Relaxed structures from a DFT study of an O vacancy near the interface of orthorhombic Hf0.5Zr0.5O2(100) on amorphous SiO2

They can include metastable forms and reference structures, such as a clean host or a free molecule. Learned potentials proposed many of the starting structures, and made any amorphous part.

A periodic cell (Hf25O173Si37Zr25, charge +2), relaxed in r2SCAN:
260
Lattice="11.3069 0 0 0.0483 11.343 0 0 0 25.8547" pbc="T T T"
O 11.214 10.294 0.001
O 6.753 1.075 0.123
O 2.891 6.032 0.126
O 9.33 1.867 0.221
O 4.954 7.679 0.201
O 7.284 8.85 0.245
O 0.371 6.788 0.274
O 2.476 10.95 0.335
O 4.898 4.129 0.39
Zr 2.46 1.86 0.918
Zr 9.143 4.12 0.906
Hf 1.113 4.989 0.929
Zr 11.328 8.617 1.14
Hf 3.573 9.328 1.052
Hf 5.939 2.784 1.331
Zr 4.664 5.865 1.259
Zr 6.866 10.712 1.252
Hf 10.494 0.621 1.406
Hf 8.264 7.399 1.369
O 4.286 1.588 1.75
O 8.834 10.738 1.719
O 10.947 3.684 1.797
O 6.617 6.203 1.835
O 1.885 8.447 1.873
O 0.975 1.091 2.439
O 7.723 3.323 2.397
O 2.064 3.415 2.427
O 5.364 10.084 2.392
O 9.957 7.926 2.523
O 8.931 5.611 2.555
O 4.194 7.92 2.639
O 6.521 1.028 2.716
O 3.251 5.588 2.653
O 11.077 10.237 2.658
O 0.74 6.116 2.918
O 5.326 4.007 3.003
O 7.53 8.656 2.959
O 3.046 10.712 2.996
O 9.82 1.623 3.082
Zr 4.637 0.508 3.592
Zr 0.305 2.849 3.584
Zr 7.091 5.112 3.619
Zr 2.461 7.327 3.597
Zr 9.309 9.694 3.686
Hf 5.688 8.585 3.936
Hf 7.985 1.817 3.988
Hf 3.465 4.073 4.001
Hf 10.341 6.298 3.984
Hf 1.291 10.882 3.953
O 3.52 1.977 4.435
O 10.366 4.235 4.489
O 5.847 6.519 4.465
O 1.284 8.785 4.498
O 8.125 11.098 4.495
O 0.549 1.279 5.018
O 7.337 3.554 5.043
O 9.617 8.086 5.036
O 5.1 10.331 5.007
O 2.791 5.812 5.139
O 1.711 3.557 5.219
O 8.504 5.827 5.193
O 3.975 8.077 5.248
O 6.212 1.295 5.304
O 10.751 10.379 5.252
O 9.209 2.004 5.742
O 4.708 4.243 5.721
O 0.21 6.5 5.727
O 7 8.802 5.66
O 2.502 11.064 5.707
Zr 0.109 8.623 6.243
Zr 6.902 10.89 6.247
Zr 2.34 1.795 6.263
Zr 9.165 4.069 6.253
Zr 4.611 6.337 6.266
Hf 10.419 0.627 6.59
Hf 5.891 2.868 6.64
Hf 8.164 7.418 6.554
Hf 3.685 9.67 6.582
Hf 1.404 5.119 6.654
O 6.473 6.214 7.101
O 8.73 10.824 7.148
O 4.181 1.702 7.157
O 11.005 3.945 7.152
O 1.96 8.532 7.152
O 0.878 1.11 7.606
O 9.928 7.939 7.636
O 5.438 10.233 7.617
O 7.671 3.418 7.701
O 3.184 5.648 7.769
O 8.829 5.671 7.809
O 4.324 7.967 7.847
O 11.087 10.198 7.817
O 6.588 1.147 7.949
O 2.057 3.368 7.916
O 7.563 8.57 8.312
O 9.822 1.71 8.424
O 5.268 3.915 8.441
O 0.797 6.22 8.4
O 3.105 10.781 8.397
Zr 4.796 0.646 8.921
Zr 7.015 5.16 8.854
Zr 2.536 7.425 8.868
Zr 9.261 9.743 8.858
Zr 0.239 2.875 8.95
Hf 1.254 10.782 9.139
Hf 10.222 6.409 9.15
Hf 5.747 8.745 9.214
Hf 8 1.9 9.316
Hf 3.405 4.022 9.379
O 5.77 6.618 9.642
O 1.188 8.712 9.665
O 10.297 4.329 9.757
O 3.579 1.95 10.002
O 8.296 11.247 9.954
O 0.676 1.161 10.127
O 9.641 8.162 10.248
O 5.249 10.472 10.194
O 7.378 3.682 10.392
O 8.424 5.981 10.376
O 10.736 10.378 10.376
O 2.758 5.831 10.453
O 3.929 8.205 10.499
O 6.256 1.435 10.597
O 1.621 3.551 10.579
O 7.011 8.897 10.952
O 4.721 4.304 11.07
O 11.151 6.474 11.108
O 9.245 2.207 11.156
O 2.255 10.701 11.201
Zr 4.651 6.39 11.269
Zr 0.112 8.649 11.432
Zr 2.206 1.54 11.487
Zr 9.14 4.299 11.466
Hf 10.073 0.428 11.692
Zr 6.782 10.916 11.652
Hf 8.247 7.542 11.842
Hf 6.051 2.981 12.021
Hf 1.273 5.578 12.026
O 6.478 6.304 12.148
O 1.814 7.789 12.203
Hf 3.316 9.313 12.321
O 10.985 4.148 12.52
O 8.533 11.077 12.564
O 0.327 1.57 12.651
O 9.877 8.209 12.905
O 3.407 1.024 13.005
O 8.825 5.804 13.011
O 5.034 10.336 13.04
O 11.074 10.304 12.967
O 6.101 1.151 13.083
O 4.553 7.517 13.121
O 2.019 3.429 13.163
O 7.564 3.74 13.216
Si 0.403 3.001 13.372
O 4.713 3.269 13.469
O 7.213 8.245 13.546
Si 6.087 7.13 13.564
Si 4.747 0.485 13.727
O 1.109 5.832 14.026
Si 10.348 9.294 14.031
Si 7.841 5.108 14.122
O 2.597 9.661 14.131
Si 3.358 3.612 14.184
O 3.472 5.18 14.544
O 6.476 5.916 14.592
O 11.156 2.88 14.855
O 0.247 8.646 14.897
O 9.194 9.702 15.095
Si 2.194 5.958 15.219
Si 1.807 8.898 15.298
O 4.685 0.737 15.361
O 2.909 2.637 15.411
O 8.659 4.99 15.511
O 2.516 7.479 15.607
O 0.393 0.506 15.998
Si 11.222 2.02 16.209
Si 4.085 1.948 16.291
O 5.138 3.202 16.459
O 9.291 7.465 16.503
O 2.018 5.125 16.617
Si 9.145 9.08 16.608
O 9.66 1.812 16.7
Si 9.358 5.859 16.697
O 1.722 9.721 16.707
O 10.864 5.347 16.772
Si 0.501 10.669 17.149
O 0.624 2.938 17.301
O 7.503 3.115 17.346
O 10.393 9.854 17.349
O 7.737 9.386 17.404
Si 0.77 4.556 17.458
Si 8.402 1.887 17.579
Si 5.996 3.67 17.733
O 3.613 1.558 17.801
O 6.159 5.225 18.092
O 8.74 5.454 18.133
O 0.738 0.176 18.498
O 8.005 0.781 18.583
Si 7.083 8.977 18.861
O 5.536 2.805 19
Si 7.419 5.843 18.965
O 0.831 4.722 19.051
O 7.394 7.429 19.102
O 5.491 9.135 19.186
Si 4.188 1.94 19.298
O 1.456 7.155 19.672
Si 8.419 0.035 20.02
O 7.854 9.908 19.955
Si 0.304 11.116 19.991
O 9.992 0.06 20.096
O 4.636 0.611 20.069
O 0.582 9.553 20.099
O 3.265 2.778 20.341
Si 1.286 5.661 20.268
O 7.489 5.157 20.406
O 3.131 8.995 20.526
Si 1.609 8.448 20.631
Si 4.745 8.939 20.642
O 2.709 5.232 20.875
O 0.955 0.631 21.132
O 7.853 0.987 21.149
O 5.123 4.389 21.172
O 5.219 7.558 21.34
Si 3.589 4.005 21.404
O 0.246 5.674 21.514
Si 4.68 0.283 21.672
Si 6.608 4.698 21.685
O 5.219 10.097 21.678
O 1.073 8.072 22.114
O 7.303 3.36 22.24
O 3.243 0.45 22.319
Si 7.206 1.769 22.393
O 5.676 1.273 22.473
Si 1.688 0.747 22.557
O 6.509 5.849 22.811
Si 0.479 6.694 22.772
Si 5.478 7.1 22.881
O 3.39 3.756 22.995
O 1.419 2.22 23.156
O 4.101 6.742 23.625
O 10.423 6.763 23.631
O 1.224 10.987 23.636
O 8.061 1.412 23.72
O 6.193 8.287 23.732
O 1.641 6.251 23.791
Si 2.554 2.919 24.117
Si 2.83 6.983 24.639
O 3.358 1.783 24.923
Si 7.944 1.907 25.238
Si 10.218 6.449 25.229
O 2.651 8.507 25.152
Si 5.9 8.711 25.246
Si 1.162 11.131 25.231
O 1.916 3.623 25.48
O 10.716 4.802 25.493
O 7.463 3.412 25.603
O 5.229 10.135 25.631
O 0.624 1.256 25.766
O 8.669 5.903 25.784
O 9.712 7.995 25.818

A periodic cell (Hf25O173Si37Zr25, charge +1, net moment 1 μB), relaxed in r2SCAN:
260
Lattice="11.3069 0 0 0.0483 11.343 0 0 0 25.8547" pbc="T T T"
O 11.206 10.292 0.004
O 6.745 1.077 0.119
O 2.885 6.029 0.111
O 9.319 1.862 0.214
O 4.95 7.683 0.208
O 0.366 6.783 0.27
O 7.28 8.85 0.255
O 2.467 10.945 0.333
O 4.892 4.126 0.39
Zr 2.456 1.855 0.915
Zr 9.138 4.114 0.898
Hf 1.109 4.982 0.915
Hf 3.569 9.325 1.046
Zr 11.325 8.613 1.138
Zr 6.861 10.717 1.245
Hf 5.937 2.782 1.326
Zr 4.657 5.865 1.25
Hf 10.488 0.619 1.402
Hf 8.262 7.395 1.368
O 8.828 10.734 1.717
O 4.284 1.586 1.75
O 10.943 3.68 1.791
O 6.612 6.197 1.829
O 1.881 8.445 1.871
O 0.968 1.089 2.439
O 7.721 3.322 2.393
O 2.061 3.416 2.421
O 5.367 10.084 2.393
O 9.956 7.923 2.521
O 3.251 5.588 2.649
O 8.927 5.609 2.553
O 4.189 7.923 2.641
O 6.52 1.03 2.711
O 11.072 10.234 2.657
O 0.739 6.114 2.917
O 5.324 4.002 3.002
O 7.53 8.641 2.966
O 3.043 10.713 2.995
O 9.816 1.621 3.078
Zr 4.637 0.508 3.591
Zr 0.304 2.848 3.58
Zr 7.087 5.111 3.616
Zr 2.458 7.326 3.597
Zr 9.305 9.691 3.686
Hf 5.686 8.583 3.936
Hf 7.982 1.817 3.985
Hf 3.463 4.073 3.997
Hf 10.339 6.295 3.982
Hf 1.288 10.88 3.952
O 3.515 1.977 4.429
O 10.362 4.232 4.484
O 5.843 6.516 4.461
O 1.282 8.783 4.497
O 8.12 11.096 4.487
O 0.546 1.279 5.016
O 7.335 3.553 5.039
O 9.616 8.084 5.034
O 5.097 10.33 5.005
O 2.789 5.812 5.137
O 1.708 3.559 5.211
O 8.504 5.825 5.192
O 10.751 10.377 5.25
O 6.209 1.294 5.294
O 3.974 8.075 5.251
O 9.206 2.001 5.738
O 4.703 4.242 5.717
O 0.208 6.497 5.723
O 6.998 8.8 5.658
O 2.498 11.062 5.704
Zr 0.106 8.622 6.246
Zr 6.9 10.891 6.245
Zr 2.339 1.797 6.261
Zr 9.165 4.068 6.254
Zr 4.61 6.336 6.269
Hf 10.418 0.626 6.591
Hf 5.89 2.868 6.637
Hf 8.163 7.416 6.556
Hf 3.682 9.669 6.584
Hf 1.404 5.118 6.654
O 4.181 1.695 7.146
O 11.004 3.944 7.147
O 6.472 6.209 7.096
O 8.732 10.815 7.131
O 1.958 8.53 7.152
O 0.881 1.109 7.605
O 9.928 7.935 7.632
O 5.439 10.23 7.614
O 7.673 3.417 7.695
O 3.184 5.649 7.772
O 8.827 5.67 7.81
O 4.32 7.966 7.847
O 11.085 10.199 7.818
O 6.588 1.15 7.932
O 2.059 3.368 7.9
O 7.559 8.564 8.307
O 9.822 1.704 8.416
O 5.27 3.911 8.428
O 0.797 6.22 8.397
O 3.103 10.777 8.395
Zr 4.803 0.646 8.918
Zr 7.015 5.154 8.858
Zr 2.534 7.425 8.876
Zr 9.25 9.746 8.86
Zr 0.245 2.873 8.952
Hf 1.254 10.78 9.142
Hf 10.224 6.407 9.156
Hf 5.745 8.745 9.218
Hf 8.002 1.894 9.314
Hf 3.403 4.019 9.381
O 5.77 6.617 9.635
O 1.184 8.714 9.666
O 10.305 4.331 9.752
O 8.254 11.234 9.907
O 3.586 1.946 9.982
O 0.667 1.153 10.13
O 9.639 8.165 10.242
O 5.245 10.473 10.189
O 7.389 3.679 10.386
O 8.428 5.978 10.378
O 10.722 10.386 10.378
O 1.633 3.521 10.55
O 2.751 5.828 10.465
O 3.925 8.202 10.498
O 6.255 1.438 10.588
O 7.007 8.894 10.947
O 4.732 4.305 11.043
O 9.26 2.203 11.144
O 11.155 6.486 11.11
O 2.253 10.698 11.208
Zr 4.652 6.388 11.265
Zr 0.103 8.66 11.435
Zr 2.216 1.546 11.482
Zr 9.15 4.298 11.474
Zr 6.78 10.921 11.648
Hf 10.115 0.445 11.71
Hf 8.247 7.541 11.846
Hf 6.061 2.986 12.027
Hf 1.276 5.622 12.071
O 6.476 6.3 12.14
O 1.809 7.795 12.211
Hf 3.313 9.316 12.347
O 11.01 4.163 12.502
O 8.543 11.085 12.519
O 0.362 1.593 12.649
O 9.877 8.219 12.896
O 3.431 1.054 12.984
O 8.828 5.806 13.01
O 5.031 10.345 13.037
O 11.075 10.31 12.969
O 6.102 1.16 13.075
O 4.555 7.518 13.116
O 2.045 3.474 13.157
O 7.585 3.743 13.198
Si 0.432 3.027 13.38
O 4.733 3.329 13.459
O 7.209 8.239 13.537
Si 6.088 7.119 13.562
Si 4.752 0.495 13.734
Si 10.34 9.3 14.038
Si 7.855 5.099 14.135
O 1.097 5.868 14.055
O 2.591 9.675 14.145
Si 3.382 3.655 14.197
O 3.465 5.229 14.544
O 6.479 5.904 14.582
O 11.174 2.912 14.841
O 0.244 8.655 14.889
O 9.167 9.699 15.07
Si 2.19 5.991 15.25
Si 1.788 8.935 15.33
O 4.668 0.73 15.355
O 2.962 2.673 15.412
O 8.671 4.992 15.515
O 2.504 7.516 15.634
O 0.346 0.525 15.973
Si 11.14 2.041 16.209
Si 4.121 1.959 16.307
O 5.207 3.163 16.49
O 9.286 7.469 16.456
O 9.609 1.894 16.649
O 2.021 5.152 16.634
Si 9.1 9.082 16.59
Si 9.361 5.869 16.705
O 1.669 9.771 16.724
O 10.87 5.36 16.787
Si 0.417 10.713 17.141
O 0.664 2.936 17.253
O 10.349 9.838 17.33
O 7.682 9.342 17.368
O 7.567 3.077 17.487
Si 0.771 4.539 17.454
O 3.603 1.558 17.801
Si 6.089 3.595 17.778
Si 8.777 2.165 18.011
O 6.155 5.181 18.117
O 8.746 5.51 18.145
O 0.564 0.237 18.497
O 8.207 0.742 18.561
Si 7.053 8.974 18.843
O 5.516 2.785 19.047
Si 7.399 5.837 18.963
O 0.842 4.69 19.052
O 7.34 7.422 19.103
O 5.457 9.126 19.176
Si 4.174 1.926 19.304
O 1.475 7.123 19.664
O 7.815 9.9 19.929
Si 8.436 0.019 19.993
O 0.679 9.548 19.984
Si 0.272 11.089 20.005
O 4.571 0.577 20.075
Si 1.287 5.633 20.263
O 10.031 11.221 20.343
O 3.256 2.759 20.368
O 7.496 5.175 20.422
Si 1.623 8.428 20.603
O 3.153 8.943 20.578
Si 4.766 8.923 20.649
O 2.7 5.216 20.898
O 1.008 0.594 21.109
O 7.822 0.958 21.131
O 5.121 4.396 21.192
O 5.26 7.546 21.348
Si 3.592 3.991 21.409
O 0.239 5.667 21.508
Si 4.677 0.266 21.673
Si 6.617 4.691 21.684
O 5.236 10.084 21.686
O 1.016 8.09 22.075
O 7.304 3.348 22.238
O 3.257 0.409 22.374
Si 7.202 1.752 22.361
Si 1.699 0.718 22.547
O 5.662 1.276 22.464
Si 0.462 6.705 22.747
O 6.515 5.825 22.836
Si 5.497 7.084 22.884
O 3.391 3.751 23.007
O 1.428 2.192 23.154
O 4.109 6.749 23.627
O 10.414 6.761 23.626
O 1.205 10.974 23.635
O 8.047 1.404 23.709
O 6.209 8.27 23.745
O 1.633 6.285 23.769
Si 2.555 2.903 24.11
Si 2.829 6.987 24.625
O 3.361 1.781 24.937
Si 7.935 1.905 25.22
Si 10.214 6.446 25.22
O 2.652 8.507 25.155
Si 5.901 8.707 25.247
Si 1.152 11.128 25.226
O 1.906 3.613 25.472
O 10.712 4.798 25.485
O 7.459 3.41 25.6
O 5.229 10.132 25.629
O 0.617 1.252 25.767
O 8.667 5.899 25.783
O 9.707 7.991 25.817

A periodic cell (Hf25O173Si37Zr25), relaxed in r2SCAN:
260
Lattice="11.3069 0 0 0.0483 11.343 0 0 0 25.8547" pbc="T T T"
O 11.203 10.299 0.006
O 6.74 1.088 0.125
O 2.885 6.033 0.11
O 9.312 1.87 0.221
O 4.951 7.69 0.213
O 0.364 6.784 0.272
O 7.28 8.854 0.261
O 2.463 10.946 0.329
O 4.887 4.128 0.397
Zr 2.458 1.859 0.911
Zr 9.138 4.117 0.901
Hf 1.111 4.982 0.91
Hf 3.566 9.323 1.034
Zr 11.324 8.617 1.134
Zr 4.657 5.87 1.248
Zr 6.859 10.725 1.242
Hf 5.938 2.787 1.331
Hf 10.486 0.624 1.402
Hf 8.264 7.397 1.367
O 8.825 10.738 1.717
O 4.284 1.589 1.753
O 10.944 3.681 1.793
O 6.615 6.196 1.825
O 1.88 8.448 1.869
O 0.966 1.093 2.441
O 7.723 3.326 2.399
O 2.061 3.421 2.422
O 5.37 10.089 2.394
O 9.958 7.927 2.519
O 3.255 5.593 2.65
O 8.928 5.613 2.554
O 4.188 7.93 2.639
O 6.519 1.035 2.714
O 11.07 10.239 2.656
O 0.74 6.117 2.918
O 5.326 4.004 3.008
O 7.532 8.639 2.969
O 3.042 10.719 2.997
O 9.815 1.624 3.081
Zr 4.635 0.512 3.592
Zr 0.305 2.852 3.582
Zr 7.088 5.116 3.618
Zr 2.458 7.331 3.597
Zr 9.304 9.694 3.687
Hf 5.686 8.589 3.936
Hf 7.982 1.821 3.989
Hf 3.463 4.078 3.999
Hf 10.341 6.3 3.983
Hf 1.287 10.885 3.952
O 3.515 1.982 4.431
O 10.363 4.236 4.485
O 5.843 6.522 4.456
O 1.281 8.788 4.493
O 8.12 11.098 4.486
O 0.545 1.284 5.018
O 7.334 3.558 5.041
O 9.616 8.088 5.033
O 5.097 10.335 5.006
O 2.789 5.817 5.134
O 1.709 3.562 5.214
O 8.505 5.829 5.191
O 3.975 8.08 5.247
O 6.209 1.298 5.296
O 10.752 10.381 5.25
O 9.205 2.005 5.739
O 4.703 4.246 5.716
O 0.21 6.503 5.721
O 6.997 8.804 5.658
O 2.498 11.068 5.703
Zr 0.108 8.627 6.25
Zr 6.899 10.895 6.249
Zr 2.338 1.801 6.265
Zr 9.164 4.073 6.259
Zr 4.61 6.342 6.271
Hf 10.419 0.63 6.595
Hf 5.892 2.873 6.639
Hf 8.163 7.42 6.558
Hf 3.681 9.674 6.587
Hf 1.403 5.125 6.656
O 4.178 1.703 7.147
O 11.003 3.947 7.146
O 6.474 6.212 7.09
O 1.96 8.532 7.143
O 8.732 10.817 7.129
O 0.881 1.115 7.606
O 9.931 7.939 7.63
O 5.439 10.235 7.615
O 7.674 3.421 7.695
O 3.185 5.654 7.759
O 8.828 5.675 7.811
O 4.322 7.971 7.841
O 11.086 10.206 7.82
O 6.585 1.156 7.93
O 2.053 3.376 7.909
O 7.56 8.563 8.304
O 9.824 1.71 8.415
O 5.271 3.916 8.424
O 0.795 6.225 8.389
O 3.101 10.783 8.392
Zr 4.801 0.653 8.924
Zr 7.015 5.162 8.865
Zr 2.537 7.428 8.88
Zr 9.253 9.746 8.865
Zr 0.243 2.88 8.958
Hf 10.226 6.41 9.162
Hf 5.745 8.744 9.222
Hf 1.256 10.788 9.153
Hf 8.002 1.896 9.317
Hf 3.411 4.028 9.382
O 5.762 6.615 9.629
O 1.184 8.721 9.656
O 10.304 4.331 9.755
O 8.244 11.233 9.892
O 3.574 1.953 9.982
O 0.672 1.171 10.132
O 9.642 8.165 10.239
O 5.242 10.476 10.186
O 7.387 3.68 10.382
O 2.748 5.836 10.432
O 8.431 5.978 10.38
O 10.723 10.392 10.379
O 3.931 8.21 10.49
O 6.249 1.441 10.581
O 1.634 3.552 10.577
O 7.009 8.895 10.94
O 4.73 4.311 11.037
O 9.253 2.196 11.143
O 11.171 6.483 11.102
O 2.246 10.708 11.202
Zr 4.638 6.395 11.274
Zr 0.116 8.654 11.443
Zr 2.215 1.556 11.504
Zr 9.144 4.295 11.484
Zr 6.776 10.92 11.648
Hf 10.12 0.441 11.721
Hf 8.248 7.541 11.849
Hf 6.057 2.986 12.03
Hf 1.28 5.563 12.045
O 6.469 6.309 12.13
O 1.825 7.815 12.193
Hf 3.309 9.325 12.354
O 11.006 4.14 12.503
O 8.541 11.075 12.507
O 0.362 1.582 12.651
O 9.88 8.216 12.89
O 3.443 1.031 12.976
O 8.821 5.802 13.006
O 5.05 10.338 13.035
O 11.075 10.303 12.965
O 6.106 1.159 13.069
O 4.555 7.529 13.118
O 2.032 3.443 13.186
O 7.581 3.746 13.191
Si 0.411 3.006 13.411
O 4.718 3.321 13.438
O 7.211 8.239 13.532
Si 6.087 7.121 13.559
Si 4.764 0.485 13.74
O 1.117 5.864 14.016
Si 10.341 9.295 14.041
Si 7.854 5.097 14.145
O 2.593 9.688 14.144
Si 3.384 3.646 14.213
O 3.473 5.223 14.536
O 6.472 5.902 14.571
O 11.104 2.882 14.842
O 0.255 8.642 14.867
O 9.168 9.701 15.062
Si 2.192 5.991 15.233
Si 1.788 8.938 15.328
O 4.678 0.71 15.353
O 2.999 2.662 15.426
O 8.669 5.001 15.514
O 2.514 7.519 15.603
O 0.346 0.518 15.96
Si 11.083 2.022 16.242
Si 4.161 1.947 16.322
O 9.3 7.472 16.415
O 5.262 3.125 16.494
O 2.011 5.161 16.611
Si 9.095 9.082 16.588
O 9.599 1.856 16.734
Si 9.364 5.875 16.708
O 1.661 9.765 16.719
O 10.87 5.357 16.779
Si 0.407 10.719 17.134
O 0.714 2.928 17.194
O 10.354 9.82 17.322
Si 0.767 4.519 17.436
O 7.671 9.316 17.354
O 7.642 3.072 17.532
O 3.627 1.539 17.805
Si 6.172 3.549 17.784
O 6.159 5.152 18.111
Si 8.928 2.263 18.249
O 8.751 5.578 18.151
O 0.57 0.225 18.495
O 8.167 0.749 18.559
Si 7.04 8.977 18.84
O 0.877 4.686 19.03
Si 7.383 5.835 18.953
O 5.529 2.782 19.059
O 7.269 7.418 19.097
O 5.439 9.15 19.181
Si 4.196 1.924 19.305
O 1.468 7.124 19.668
O 7.812 9.88 19.923
Si 8.42 0.022 19.955
O 0.695 9.56 19.996
Si 0.243 11.095 19.998
O 4.568 0.573 20.089
Si 1.287 5.627 20.249
O 3.264 2.756 20.367
O 7.494 5.201 20.427
O 10.009 11.163 20.351
Si 1.621 8.43 20.605
O 3.155 8.928 20.599
Si 4.768 8.932 20.656
O 2.697 5.217 20.904
O 0.98 0.605 21.109
O 7.803 0.873 21.176
O 5.119 4.406 21.2
Si 3.594 3.99 21.399
O 5.271 7.553 21.353
O 0.241 5.658 21.501
Si 4.672 0.272 21.684
Si 6.624 4.684 21.673
O 5.219 10.086 21.712
O 1.014 8.085 22.08
O 7.303 3.335 22.222
Si 7.199 1.737 22.349
O 3.244 0.42 22.377
Si 1.682 0.723 22.534
O 5.648 1.286 22.485
Si 0.463 6.696 22.736
O 6.518 5.811 22.843
Si 5.507 7.075 22.879
O 3.386 3.749 23.003
O 1.416 2.19 23.165
O 4.117 6.75 23.631
O 10.417 6.753 23.625
O 1.196 10.978 23.634
O 8.04 1.415 23.716
O 1.631 6.279 23.77
O 6.222 8.256 23.752
Si 2.552 2.902 24.102
Si 2.83 6.983 24.615
O 3.36 1.786 24.941
Si 7.929 1.915 25.218
Si 10.216 6.446 25.216
O 2.653 8.504 25.153
Si 5.905 8.708 25.245
Si 1.148 11.134 25.22
O 1.907 3.614 25.472
O 10.712 4.797 25.488
O 7.454 3.419 25.612
O 5.231 10.134 25.626
O 0.614 1.257 25.771
O 8.67 5.902 25.784
O 9.708 7.994 25.813
